Relaxed crystal structures

RbNa2Au3Bi2 (R-3m), relaxed in HSEsol:
{"group": "R-3m", "cell": {"a": 5.848, "c": 22.253}, "sites": [["Rb", "3a", 0, 0, 0], ["Na", "6c", 0, 0, 0.4273], ["Au", "9d", 0.5, 0, 0.5], ["Bi", "6c", 0, 0, 0.2653]]}

RbAu (Pm-3m), relaxed in HSEsol:
{"group": "Pm-3m", "cell": {"a": 4.062}, "sites": [["Rb", "1a", 0, 0, 0], ["Au", "1b", 0.5, 0.5, 0.5]]}

RbAu (Fm-3m), relaxed in HSEsol:
{"group": "Fm-3m", "cell": {"a": 6.954}, "sites": [["Rb", "4a", 0, 0, 0], ["Au", "4b", 0.5, 0.5, 0.5]]}

RbAu (P63/mmc), relaxed in HSEsol:
{"group": "P6_3/mmc", "cell": {"a": 5.577, "c": 5.363}, "sites": [["Au", "2a", 0, 0, 0], ["Rb", "2c", "1/3", "2/3", 0.25]]}

Cs4RbAu5 (P4/m), relaxed in HSEsol:
{"group": "P4/m", "cell": {"a": 9.353, "c": 4.19}, "sites": [["Rb", "1a", 0, 0, 0], ["Cs", "4j", 0.404, 0.1975, 0], ["Au", "1d", 0.5, 0.5, 0.5], ["Au", "4k", 0.0984, 0.2879, 0.5]]}

Cs2RbPtAu (P3m1), relaxed in HSEsol:
{"group": "P3m1", "cell": {"a": 5.809, "c": 6.967}, "sites": [["Cs", "1a", 0, 0, 0], ["Cs", "1b", "1/3", "2/3", 0.6416], ["Rb", "1c", "2/3", "1/3", 0.2634], ["Pt", "1b", "1/3", "2/3", 0.1528], ["Au", "1c", "2/3", "1/3", 0.7683]]}

CsAu (Cmcm), relaxed in HSEsol:
{"group": "Cmcm", "cell": {"a": 5.026, "b": 12.5, "c": 4.949}, "sites": [["Cs", "4c", 0, 0.142, 0.25], ["Au", "4c", 0, 0.4431, 0.25]]}

Cs3RbAu4 (P-3m1), relaxed in HSEsol:
{"group": "P-3m1", "cell": {"a": 5.742, "c": 10.535}, "sites": [["Rb", "1a", 0, 0, 0], ["Cs", "1b", 0, 0, 0.5], ["Cs", "2d", "1/3", "2/3", 0.2498], ["Au", "2d", "1/3", "2/3", 0.6279], ["Au", "2d", "1/3", "2/3", 0.8978]]}

Rb2Au3Tl (Pmma), relaxed in HSEsol:
{"group": "Pmma", "cell": {"a": 5.622, "b": 6.836, "c": 9.021}, "sites": [["Au", "2a", 0, 0, 0], ["Au", "4k", 0.25, 0.2065, 0.2162], ["Tl", "2f", 0.25, 0.5, 0.4238], ["Rb", "2e", 0.25, 0, 0.6257], ["Rb", "2f", 0.25, 0.5, 0.8652]]}

Fr4RbAu5 (P4/m), relaxed in HSEsol:
{"group": "P4/m", "cell": {"a": 9.446, "c": 4.234}, "sites": [["Rb", "1a", 0, 0, 0], ["Fr", "4j", 0.4035, 0.1974, 0], ["Au", "1d", 0.5, 0.5, 0.5], ["Au", "4k", 0.0975, 0.2858, 0.5]]}

Rb3Au7 (Cmmm), relaxed in HSEsol:
{"group": "Cmmm", "cell": {"a": 5.612, "b": 13.34, "c": 7.227}, "sites": [["Au", "4e", 0.25, 0.25, 0], ["Au", "8n", 0, 0.1068, 0.1935], ["Au", "2d", 0, 0, 0.5], ["Rb", "2b", 0.5, 0, 0], ["Rb", "4j", 0, 0.3375, 0.5]]}
